Relaxed structures: P42/mnm MgF2(110) on I-42d AgAlS2(101)

5 cells of MgF2(110) on 3 of AgAlS2(101), with [1-10] along [11-1]; the film is strained by +4.5% and −1.8% in the plane and −0.4% along its normal. The learned potential PET-MAD placed the film on the substrate, for up to three pairs of terminations. DFT then relaxed up to 6 Å on each side of the interface, with the rest of the substrate held and the rest of the film rigid, and the same atoms of each slab alone.

The interface (24 Ag, 24 Al, 120 F, 60 Mg and 48 S atoms), relaxed in r2SCAN+rVV10:
276
Lattice="-2.8537 5.8781 0 -14.2687 -5.8781 0 0 0 53.76" pbc="T T F"
S -12.265 -3.302 7.45
S -9.411 2.576 7.45
S -3.704 2.576 7.45
Ag -14.07 -4.724 7.927
Ag -11.216 1.154 7.927
Ag -5.509 1.154 7.927
Ag -13.97 -1.991 8.708
Ag -8.263 -1.991 8.708
Ag -5.409 3.887 8.708
S -12.967 0.287 9.256
S -7.259 0.287 9.256
S -1.552 0.287 9.256
Al -11.491 -3.77 9.468
Al -8.637 2.108 9.468
Al -2.93 2.108 9.468
S -15.969 -1.994 10.194
S -10.261 -1.994 10.194
S -7.407 3.885 10.194
Al -11.41 -0.16 10.846
Al -5.703 -0.16 10.846
Al -2.849 5.718 10.846
S -12.834 -4.343 11.232
S -9.981 1.535 11.232
S -4.273 1.535 11.232
Ag -14.29 -2.425 12.069
Ag -8.582 -2.425 12.069
Ag -5.729 3.453 12.069
S -12.59 -0.619 12.704
S -6.883 -0.619 12.704
S -4.029 5.259 12.704
Ag -11.415 -4.681 13.328
Ag -8.561 1.197 13.328
Ag -2.854 1.197 13.328
S -15.696 -2.743 14.171
S -9.988 -2.743 14.171
S -7.134 3.135 14.171
Al -11.415 -1.049 14.575
Al -5.707 -1.049 14.575
Al -2.854 4.829 14.575
S -13.094 -5.112 15.199
S -10.24 0.767 15.199
S -4.532 0.767 15.199
Al -14.269 -3.296 15.823
Al -8.561 -3.296 15.823
Al -5.707 2.582 15.823
S -12.842 -1.602 16.226
S -7.134 -1.602 16.226
S -4.281 4.276 16.226
Ag -14.269 0.336 17.07
Ag -8.561 0.336 17.07
Ag -2.854 0.336 17.07
S -9.736 -3.726 17.694
S -6.883 2.152 17.694
S -1.175 2.152 17.694
Ag -11.415 -1.91 18.317
Ag -5.707 -1.91 18.317
Ag -2.854 3.968 18.317
S -15.696 0.028 19.161
S -9.988 0.028 19.161
S -4.281 0.028 19.161
Al -14.269 -4.156 19.565
Al -11.415 1.722 19.565
Al -5.707 1.722 19.565
S -13.094 -2.341 20.189
S -7.386 -2.341 20.189
S -4.532 3.538 20.189
Al -14.269 -0.525 20.812
Al -8.561 -0.525 20.812
Al -2.854 -0.525 20.812
S -12.86 1.19 21.224
S -7.207 1.23 21.19
S -1.434 1.167 21.266
Ag -11.585 -2.859 22.211
Ag -3.01 3.038 22.198
Ag -8.606 3.191 22.175
S -15.539 -0.972 22.543
S -9.683 -1.151 22.687
S -4.069 -0.836 22.706
Ag -11.317 0.676 23.194
Ag -5.855 0.879 23.281
Ag -0.39 0.511 23.582
S -13.173 -3.287 24.166
S -9.987 2.588 24.24
S -4.603 2.908 24.237
Al -14.365 -1.326 24.419
Al -8.497 -1.503 24.605
Al -3.088 -1.183 24.718
Al -11.112 -3.63 24.874
S -13.01 0.305 25.062
S -7.274 0.236 25.26
S -16.12 -1.308 25.733
S -1.987 0.598 25.673
Al -2.935 2.661 25.681
Al -8.405 2.082 25.761
S -10.088 -2.137 26.087
S -4.64 -1.78 26.221
F -8.887 1.462 27.398
F -3.24 2.911 27.415
F -14.094 -1.689 27.622
F -11.563 -0.045 27.632
F -5.84 1.991 27.654
Mg -15.754 -1.932 28.568
F -16.729 -0.161 28.648
F -13.971 1.06 28.602
F -15.006 -3.809 28.704
Mg -10.138 -3.057 28.721
Mg -4.429 -0.897 28.727
Mg -12.949 -0.719 28.739
F -9.181 -1.273 28.799
F -6.426 -0.253 28.769
Mg -1.588 0.319 28.771
Mg -10.196 0.467 28.778
F -3.533 0.831 28.818
Mg -7.266 1.566 28.822
F -11.056 2.277 28.775
F -5.287 4.446 28.76
Mg -13.033 -4.234 28.861
F -12.035 -2.541 28.872
Mg -4.491 2.607 28.859
Mg -7.302 -1.926 28.964
F -8.255 3.31 29.016
F -8.725 0.966 30.035
F -2.967 3.337 29.96
F -14.461 -1.298 30.06
F -11.585 -0.12 30.124
F -5.893 2.123 30.159
F -10.129 -3.14 30.737
F -1.556 0.368 30.748
F -13.019 -4.314 30.78
F -4.44 -0.796 30.754
F -7.325 -1.928 30.852
Mg -11.575 -3.706 32.035
F -15.325 -3.128 32.027
F -12.478 -1.947 32.042
Mg -14.439 -1.355 32.017
F -16.397 -0.784 32.047
Mg -3.011 -0.199 32.02
Mg -8.726 0.976 32.037
F -3.895 1.579 32.019
Mg -3 3.338 31.986
F -4.959 3.913 32.029
Mg -14.437 -4.899 32.064
Mg -8.741 -2.548 32.073
Mg -5.856 -1.367 32.064
F -9.63 -0.776 32.057
Mg -11.588 -0.18 32.054
F -13.544 0.405 32.066
F -6.77 0.397 32.068
F -10.67 1.576 32.059
Mg -5.871 2.157 32.08
F -7.836 2.735 32.062
F -13.005 -4.306 33.324
F -10.151 -3.131 33.324
F -7.298 -1.955 33.324
F -4.444 -0.779 33.324
F -1.59 0.396 33.324
F -14.434 -1.362 34.014
F -11.58 -0.186 34.014
F -8.726 0.989 34.014
F -5.873 2.165 34.014
F -3.019 3.341 34.014
Mg -13.007 -4.304 35.283
F -14.968 -3.723 35.285
Mg -10.153 -3.128 35.283
F -12.114 -2.548 35.285
Mg -15.86 -1.952 35.284
Mg -7.299 -1.952 35.283
F -9.261 -1.372 35.285
Mg -13.006 -0.777 35.284
Mg -4.446 -0.777 35.283
F -16.752 -0.182 35.282
F -6.407 -0.197 35.285
Mg -10.152 0.399 35.284
Mg -1.592 0.399 35.283
F -13.898 0.994 35.282
F -3.553 0.979 35.285
Mg -7.299 1.575 35.284
F -11.045 2.169 35.282
Mg -4.445 2.75 35.284
F -8.191 3.345 35.282
F -5.337 4.521 35.282
F -14.432 -1.367 36.553
F -11.578 -0.192 36.553
F -8.725 0.984 36.553
F -5.871 2.159 36.553
F -3.017 3.335 36.553
F -13.007 -4.301 37.243
F -10.153 -3.125 37.243
F -7.3 -1.95 37.243
F -4.446 -0.774 37.243
F -1.592 0.402 37.243
Mg -14.433 -4.891 38.513
Mg -11.579 -3.716 38.513
F -15.325 -3.121 38.512
Mg -8.726 -2.54 38.513
F -12.472 -1.945 38.512
Mg -14.434 -1.365 38.513
Mg -5.872 -1.364 38.513
F -16.395 -0.784 38.514
F -9.618 -0.77 38.512
Mg -11.58 -0.189 38.513
Mg -3.018 -0.189 38.513
F -13.541 0.391 38.514
F -6.764 0.406 38.512
Mg -8.726 0.987 38.513
F -10.688 1.567 38.514
F -3.91 1.581 38.512
Mg -5.872 2.162 38.513
F -7.834 2.743 38.514
Mg -3.019 3.338 38.513
F -4.98 3.918 38.514
F -13.005 -4.306 39.783
F -10.151 -3.131 39.783
F -7.298 -1.955 39.783
F -4.444 -0.779 39.783
F -1.59 0.396 39.783
F -14.434 -1.362 40.472
F -11.58 -0.186 40.472
F -8.726 0.989 40.472
F -5.873 2.165 40.472
F -3.019 3.341 40.472
Mg -15.861 -1.95 41.713
Mg -13.008 -0.774 41.713
Mg -10.154 0.401 41.713
Mg -7.3 1.577 41.713
Mg -4.446 2.752 41.713
Mg -13.009 -4.303 41.79
F -14.971 -3.715 41.756
Mg -10.155 -3.128 41.79
F -12.117 -2.539 41.756
Mg -7.301 -1.952 41.79
F -9.264 -1.364 41.756
Mg -4.447 -0.777 41.79
F -16.754 -0.189 41.756
F -6.41 -0.188 41.756
Mg -1.594 0.399 41.79
F -13.9 0.987 41.756
F -3.556 0.988 41.756
F -11.046 2.163 41.756
F -8.193 3.338 41.756
F -5.339 4.514 41.756
F -14.436 -1.359 43.002
F -11.582 -0.184 43.002
F -8.728 0.992 43.002
F -5.874 2.167 43.002
F -3.021 3.343 43.002
F -13.004 -4.302 43.756
F -10.15 -3.127 43.756
F -7.296 -1.951 43.756
F -4.443 -0.775 43.756
F -1.589 0.4 43.756
Mg -14.436 -1.365 44.908
Mg -11.583 -0.189 44.908
Mg -8.729 0.987 44.908
Mg -5.875 2.162 44.908
Mg -3.022 3.338 44.908
F -15.356 -3.071 45.108
F -12.503 -1.895 45.108
F -16.371 -0.834 45.118
F -9.649 -0.72 45.108
F -13.517 0.342 45.118
F -6.795 0.456 45.108
F -10.663 1.517 45.118
F -3.941 1.631 45.108
F -7.809 2.693 45.118
F -4.956 3.869 45.118
Mg -14.429 -4.887 45.164
Mg -11.576 -3.712 45.164
Mg -8.722 -2.536 45.164
Mg -5.868 -1.36 45.164
Mg -3.014 -0.185 45.164
F -13.003 -4.296 46.294
F -10.15 -3.121 46.294
F -7.296 -1.945 46.294
F -4.442 -0.769 46.294
F -1.588 0.406 46.294

The strained slab of P42/mnm MgF2(110) alone (120 F and 60 Mg atoms), relaxed in r2SCAN+rVV10:
180
Lattice="-2.8537 5.8781 0 -14.2687 -5.8781 0 0 0 32" pbc="T T F"
F -14.443 -1.372 6.609
F -11.589 -0.196 6.609
F -8.736 0.98 6.609
F -5.882 2.156 6.61
F -3.028 3.331 6.609
Mg -15.869 -1.962 7.725
Mg -13.015 -0.786 7.725
Mg -10.162 0.389 7.725
Mg -7.308 1.565 7.725
Mg -4.454 2.741 7.725
F -14.95 -3.783 7.788
F -12.096 -2.607 7.788
F -9.243 -1.432 7.788
F -6.389 -0.257 7.788
F -16.788 -0.141 7.796
F -3.535 0.919 7.788
F -13.934 1.035 7.795
F -11.081 2.21 7.795
F -8.227 3.386 7.796
F -5.373 4.561 7.796
Mg -13.016 -4.313 7.985
Mg -10.162 -3.137 7.985
Mg -7.308 -1.962 7.985
Mg -4.454 -0.786 7.985
Mg -1.601 0.39 7.985
F -14.44 -1.376 9.144
F -11.586 -0.202 9.144
F -8.732 0.974 9.144
F -5.879 2.15 9.144
F -3.025 3.326 9.144
F -13.016 -4.31 9.896
F -10.162 -3.134 9.896
F -7.308 -1.958 9.896
F -4.454 -0.783 9.896
F -1.6 0.392 9.896
F -15.334 -3.137 11.149
F -12.48 -1.961 11.148
Mg -14.441 -1.373 11.106
F -16.403 -0.784 11.142
F -9.627 -0.786 11.149
Mg -11.588 -0.197 11.106
F -13.549 0.391 11.142
F -6.773 0.39 11.149
Mg -8.734 0.978 11.106
F -10.695 1.567 11.143
F -3.919 1.566 11.149
Mg -5.88 2.154 11.106
F -7.841 2.742 11.142
Mg -3.026 3.33 11.106
F -4.988 3.918 11.142
Mg -14.441 -4.9 11.183
Mg -11.588 -3.724 11.183
Mg -8.734 -2.549 11.183
Mg -5.88 -1.373 11.183
Mg -3.026 -0.197 11.183
F -13.013 -4.314 12.424
F -10.159 -3.139 12.424
F -7.306 -1.963 12.424
F -4.452 -0.787 12.424
F -1.598 0.388 12.424
F -14.442 -1.37 13.114
F -11.588 -0.194 13.114
F -8.735 0.982 13.114
F -5.881 2.157 13.114
F -3.027 3.333 13.114
Mg -13.015 -4.311 14.383
F -14.976 -3.731 14.385
Mg -10.161 -3.136 14.383
F -12.123 -2.556 14.385
Mg -15.868 -1.96 14.384
Mg -7.308 -1.96 14.383
F -9.269 -1.38 14.385
Mg -13.014 -0.784 14.384
Mg -4.454 -0.785 14.383
F -16.76 -0.19 14.382
F -6.415 -0.204 14.385
Mg -10.161 0.391 14.384
Mg -1.6 0.391 14.383
F -13.907 0.986 14.382
F -3.561 0.971 14.385
Mg -7.307 1.567 14.384
F -11.053 2.161 14.382
Mg -4.453 2.742 14.384
F -8.199 3.337 14.382
F -5.345 4.513 14.382
F -14.44 -1.375 15.653
F -11.586 -0.2 15.653
F -8.733 0.976 15.653
F -5.879 2.152 15.653
F -3.025 3.327 15.653
F -13.015 -4.309 16.343
F -10.161 -3.133 16.343
F -7.308 -1.957 16.343
F -4.454 -0.782 16.343
F -1.6 0.394 16.343
Mg -14.441 -4.899 17.613
Mg -11.588 -3.723 17.613
F -15.334 -3.129 17.612
Mg -8.734 -2.548 17.613
F -12.48 -1.953 17.612
Mg -14.442 -1.372 17.613
Mg -5.88 -1.372 17.613
F -16.403 -0.792 17.614
F -9.626 -0.777 17.612
Mg -11.588 -0.197 17.613
Mg -3.026 -0.197 17.613
F -13.549 0.383 17.614
F -6.772 0.398 17.612
Mg -8.734 0.979 17.613
F -10.696 1.559 17.614
F -3.918 1.574 17.612
Mg -5.881 2.154 17.613
F -7.842 2.735 17.614
Mg -3.027 3.33 17.613
F -4.988 3.91 17.614
F -13.013 -4.314 18.883
F -10.159 -3.139 18.883
F -7.306 -1.963 18.883
F -4.452 -0.787 18.883
F -1.598 0.388 18.883
F -14.442 -1.37 19.572
F -11.588 -0.194 19.572
F -8.735 0.982 19.572
F -5.881 2.157 19.572
F -3.027 3.333 19.572
Mg -15.87 -1.958 20.813
Mg -13.016 -0.782 20.813
Mg -10.162 0.393 20.813
Mg -7.308 1.569 20.813
Mg -4.455 2.745 20.813
Mg -13.017 -4.311 20.89
F -14.979 -3.723 20.856
Mg -10.163 -3.136 20.89
F -12.126 -2.547 20.856
Mg -7.309 -1.96 20.89
F -9.272 -1.371 20.856
Mg -4.455 -0.785 20.89
F -16.762 -0.196 20.856
F -6.418 -0.196 20.856
Mg -1.602 0.391 20.89
F -13.908 0.979 20.856
F -3.564 0.98 20.856
F -11.055 2.155 20.856
F -8.201 3.33 20.856
F -5.347 4.506 20.856
F -14.444 -1.367 22.102
F -11.59 -0.191 22.102
F -8.736 0.984 22.102
F -5.883 2.16 22.102
F -3.029 3.335 22.102
F -13.012 -4.31 22.856
F -10.158 -3.134 22.856
F -7.305 -1.959 22.856
F -4.451 -0.783 22.856
F -1.597 0.392 22.856
Mg -14.445 -1.372 24.008
Mg -11.591 -0.197 24.008
Mg -8.737 0.979 24.008
Mg -5.883 2.154 24.008
Mg -3.03 3.33 24.008
F -15.365 -3.079 24.208
F -12.511 -1.903 24.208
F -16.379 -0.842 24.218
F -9.657 -0.728 24.208
F -13.525 0.334 24.218
F -6.803 0.448 24.208
F -10.671 1.51 24.218
F -3.95 1.624 24.208
F -7.818 2.685 24.218
F -4.964 3.861 24.218
Mg -14.438 -4.895 24.264
Mg -11.584 -3.719 24.264
Mg -8.73 -2.544 24.264
Mg -5.876 -1.368 24.264
Mg -3.023 -0.193 24.264
F -13.012 -4.304 25.394
F -10.158 -3.129 25.394
F -7.304 -1.953 25.394
F -4.45 -0.777 25.394
F -1.597 0.398 25.394

The interface (24 Ag, 24 Al, 120 F, 60 Mg and 48 S atoms), relaxed in r2SCAN+rVV10:
276
Lattice="-2.8537 5.8781 0 -14.2687 -5.8781 0 0 0 53.76" pbc="T T F"
S -12.908 0.353 7.38
S -7.201 0.353 7.38
S -1.493 0.353 7.38
S -15.891 -1.905 8.181
S -10.184 -1.905 8.181
S -7.33 3.973 8.181
Al -11.052 -3.907 8.395
Al -8.199 1.971 8.395
Al -2.491 1.971 8.395
Al -11.438 -0.205 8.931
Al -5.731 -0.205 8.931
Al -2.877 5.673 8.931
S -12.953 -4.277 9.452
S -10.099 1.601 9.452
S -4.392 1.601 9.452
Ag -14.404 -2.293 10.191
Ag -8.697 -2.293 10.191
Ag -5.843 3.585 10.191
S -12.578 -0.624 10.859
S -6.87 -0.624 10.859
S -4.016 5.254 10.859
Ag -11.41 -4.684 11.439
Ag -8.556 1.194 11.439
Ag -2.849 1.194 11.439
S -15.696 -2.743 12.329
S -9.988 -2.743 12.329
S -7.134 3.135 12.329
Al -11.415 -1.049 12.733
Al -5.707 -1.049 12.733
Al -2.854 4.829 12.733
S -13.094 -5.112 13.356
S -10.24 0.767 13.356
S -4.532 0.767 13.356
Al -14.269 -3.296 13.98
Al -8.561 -3.296 13.98
Al -5.707 2.582 13.98
S -12.842 -1.602 14.384
S -7.134 -1.602 14.384
S -4.281 4.276 14.384
Ag -14.269 0.336 15.227
Ag -8.561 0.336 15.227
Ag -2.854 0.336 15.227
S -9.736 -3.726 15.851
S -6.883 2.152 15.851
S -1.175 2.152 15.851
Ag -11.415 -1.91 16.475
Ag -5.707 -1.91 16.475
Ag -2.854 3.968 16.475
S -15.696 0.028 17.319
S -9.988 0.028 17.319
S -4.281 0.028 17.319
Al -14.269 -4.156 17.722
Al -11.415 1.722 17.722
Al -5.707 1.722 17.722
S -13.094 -2.341 18.346
S -7.386 -2.341 18.346
S -4.532 3.538 18.346
Al -14.269 -0.525 18.97
Al -8.561 -0.525 18.97
Al -2.854 -0.525 18.97
S -12.842 1.169 19.373
S -7.134 1.169 19.373
S -1.427 1.169 19.373
Ag -11.415 -2.771 20.217
Ag -8.561 3.107 20.217
Ag -2.854 3.107 20.217
S -15.444 -0.955 20.841
S -9.736 -0.955 20.841
S -4.029 -0.955 20.841
Ag -14.083 -4.858 21.322
Ag -11.449 0.859 21.524
Ag -5.919 0.704 21.598
S -4.296 2.596 22.192
S -10.042 2.891 22.327
S -12.764 -3.032 22.401
Al -5.612 4.367 22.605
Al -14.238 -1.357 22.72
Al -8.744 -1.424 22.794
S -1.527 0.306 23.082
S -13.084 0.46 23.456
S -7.683 0.475 23.545
Al -2.796 2.032 23.819
Al -8.77 2.441 24.135
Al -11.467 -3.65 24.19
S -15.82 -1.975 24.212
S -7.067 3.933 24.285
S -10.161 -1.817 24.489
Ag -5.5 0.229 24.61
Ag -14.09 -5.647 24.863
Ag -11.147 0.533 25.191
Ag -5.313 2.923 25.519
Ag -14.243 -2.929 25.718
S -3.549 1.291 25.725
Ag -7.882 -1.037 25.764
S -12.368 -4.372 26.126
S -9.848 2.532 26.059
F -11.162 -0.406 27.583
F -8.183 0.511 27.613
F -14.037 -1.527 27.657
F -5.563 2.048 27.726
F -2.6 3.274 27.681
F -8.809 -1.715 28.745
F -5.919 -0.517 28.736
Mg -12.567 -4.49 28.815
F -14.566 -3.942 28.771
Mg -6.848 -2.274 28.849
Mg -12.564 -1.006 28.79
Mg -9.719 0.109 28.77
Mg -6.877 1.277 28.847
Mg -4.003 2.543 28.777
F -7.769 3.097 28.845
F -4.93 4.37 28.782
F -11.616 -2.779 28.855
Mg -15.455 -2.11 28.85
F -16.374 -0.316 28.869
F -3.127 0.726 28.853
F -13.46 0.791 28.857
Mg -9.712 -3.398 28.998
Mg -4.007 -1.033 28.967
Mg -1.176 0.218 28.979
F -10.639 1.89 28.952
F -11.122 -0.468 30.147
F -8.302 0.701 30.144
F -13.992 -1.596 30.166
F -5.426 1.894 30.177
F -2.603 3.111 30.183
F -12.587 -4.504 30.825
F -6.872 -2.167 30.831
F -9.726 -3.34 30.903
F -4.014 -1.01 30.883
F -1.182 0.184 30.891
Mg -13.995 -5.109 32.138
Mg -11.163 -3.945 32.145
F -14.901 -3.351 32.146
Mg -14.002 -1.59 32.12
Mg -5.452 -1.601 32.146
F -15.963 -1 32.133
Mg -11.15 -0.422 32.112
F -13.108 0.173 32.128
F -6.342 0.166 32.143
Mg -8.301 0.75 32.116
F -10.252 1.343 32.128
Mg -5.441 1.929 32.124
F -7.411 2.512 32.122
Mg -2.593 3.113 32.128
F -4.557 3.696 32.143
Mg -8.289 -2.768 32.153
F -12.049 -2.178 32.154
F -9.189 -1.007 32.15
Mg -2.592 -0.415 32.176
F -3.485 1.347 32.161
F -12.578 -4.535 33.414
F -9.724 -3.359 33.414
F -6.87 -2.184 33.414
F -4.016 -1.008 33.414
F -1.163 0.167 33.414
F -14.006 -1.59 34.103
F -11.153 -0.415 34.103
F -8.299 0.761 34.103
F -5.445 1.936 34.103
F -2.591 3.112 34.103
Mg -12.579 -4.532 35.373
F -14.541 -3.952 35.375
Mg -9.726 -3.357 35.373
F -11.687 -2.776 35.375
Mg -15.433 -2.181 35.374
Mg -6.872 -2.181 35.373
F -8.833 -1.601 35.375
Mg -12.579 -1.005 35.374
Mg -4.018 -1.006 35.373
F -16.325 -0.411 35.372
F -5.979 -0.425 35.375
Mg -9.725 0.17 35.374
Mg -1.164 0.17 35.373
F -13.471 0.765 35.372
F -3.126 0.75 35.375
Mg -6.871 1.346 35.374
F -10.617 1.941 35.372
Mg -4.018 2.522 35.374
F -7.764 3.116 35.372
F -4.91 4.292 35.372
F -14.005 -1.596 36.643
F -11.151 -0.42 36.643
F -8.297 0.755 36.643
F -5.443 1.931 36.643
F -2.59 3.107 36.643
F -12.58 -4.529 37.333
F -9.726 -3.354 37.333
F -6.872 -2.178 37.333
F -4.018 -1.003 37.333
F -1.165 0.173 37.333
Mg -14.006 -5.12 38.603
Mg -11.152 -3.944 38.603
F -14.898 -3.35 38.602
Mg -8.298 -2.769 38.603
F -12.044 -2.174 38.602
Mg -14.006 -1.593 38.603
Mg -5.444 -1.593 38.603
F -15.968 -1.013 38.604
F -9.191 -0.998 38.602
Mg -11.153 -0.418 38.603
Mg -2.591 -0.418 38.603
F -13.114 0.163 38.604
F -6.337 0.177 38.602
Mg -8.299 0.758 38.603
F -10.26 1.338 38.604
F -3.483 1.353 38.602
Mg -5.445 1.933 38.603
F -7.406 2.514 38.604
Mg -2.591 3.109 38.603
F -4.553 3.69 38.604
F -12.578 -4.535 39.873
F -9.724 -3.359 39.873
F -6.87 -2.184 39.873
F -4.016 -1.008 39.873
F -1.163 0.167 39.873
F -14.006 -1.59 40.562
F -11.153 -0.415 40.562
F -8.299 0.761 40.562
F -5.445 1.936 40.562
F -2.591 3.112 40.562
F -14.544 -3.944 41.846
F -11.69 -2.768 41.846
Mg -15.434 -2.179 41.803
F -8.836 -1.592 41.846
Mg -12.58 -1.003 41.803
F -16.326 -0.417 41.846
F -5.983 -0.417 41.846
Mg -9.726 0.173 41.803
F -13.473 0.758 41.846
F -3.129 0.759 41.846
Mg -6.873 1.348 41.803
F -10.619 1.934 41.846
Mg -4.019 2.524 41.803
F -7.765 3.11 41.846
F -4.911 4.285 41.846
Mg -12.581 -4.532 41.88
Mg -9.727 -3.357 41.88
Mg -6.874 -2.181 41.88
Mg -4.02 -1.005 41.88
Mg -1.166 0.17 41.88
F -14.008 -1.588 43.091
F -11.154 -0.412 43.091
F -8.301 0.763 43.091
F -5.447 1.939 43.091
F -2.593 3.114 43.091
F -12.576 -4.531 43.846
F -9.723 -3.355 43.846
F -6.869 -2.18 43.846
F -4.015 -1.004 43.846
F -1.161 0.171 43.846
Mg -14.009 -1.593 44.998
Mg -11.155 -0.418 44.998
Mg -8.302 0.758 44.998
Mg -5.448 1.934 44.998
Mg -2.594 3.109 44.998
F -14.929 -3.3 45.198
F -12.075 -2.124 45.198
F -15.943 -1.062 45.208
F -9.222 -0.948 45.198
F -13.089 0.113 45.208
F -6.368 0.227 45.198
F -10.236 1.289 45.208
F -3.514 1.403 45.198
F -7.382 2.464 45.208
F -4.528 3.64 45.208
Mg -14.002 -5.116 45.254
Mg -11.148 -3.94 45.254
Mg -8.295 -2.765 45.254
Mg -5.441 -1.589 45.254
Mg -2.587 -0.413 45.254
F -12.576 -4.525 46.384
F -9.722 -3.349 46.384
F -6.869 -2.174 46.384
F -4.015 -0.998 46.384
F -1.161 0.177 46.384
